Relaxed point defects in Lu2OsAl3 (P63/mmc)

Each is one defect in a periodic cell, named by the atoms that it adds and removes. Nearby atoms may have rearranged, and its site needn't be the most stable one. Unless it was free, the lattice is the bulk crystal's, which may come from another functional.

One interstitial He atom (Al6HeLu4Os2, net moment 0.6 μB), relaxed in r2SCAN with the lattice free:
13
Lattice="2.7181 4.7079 0 0.0243 -9.4299 0 0 0 -8.7203" pbc="T T T"
Lu 2.682 -1.563 -8.282
Al 1.37 -3.945 -6.548
Al 1.255 0.775 -6.548
Al 2.661 3.211 -6.548
Lu 2.682 -1.563 -4.814
Os 2.665 -4.692 -4.356
Lu 2.695 1.567 -4.093
Al 1.252 -5.365 -2.188
Al 2.541 -3.133 -2.188
Al 1.224 -0.722 -2.188
He 2.244 1.828 -2.188
Lu 2.695 1.567 -0.283
Os 2.665 -4.692 -0.02
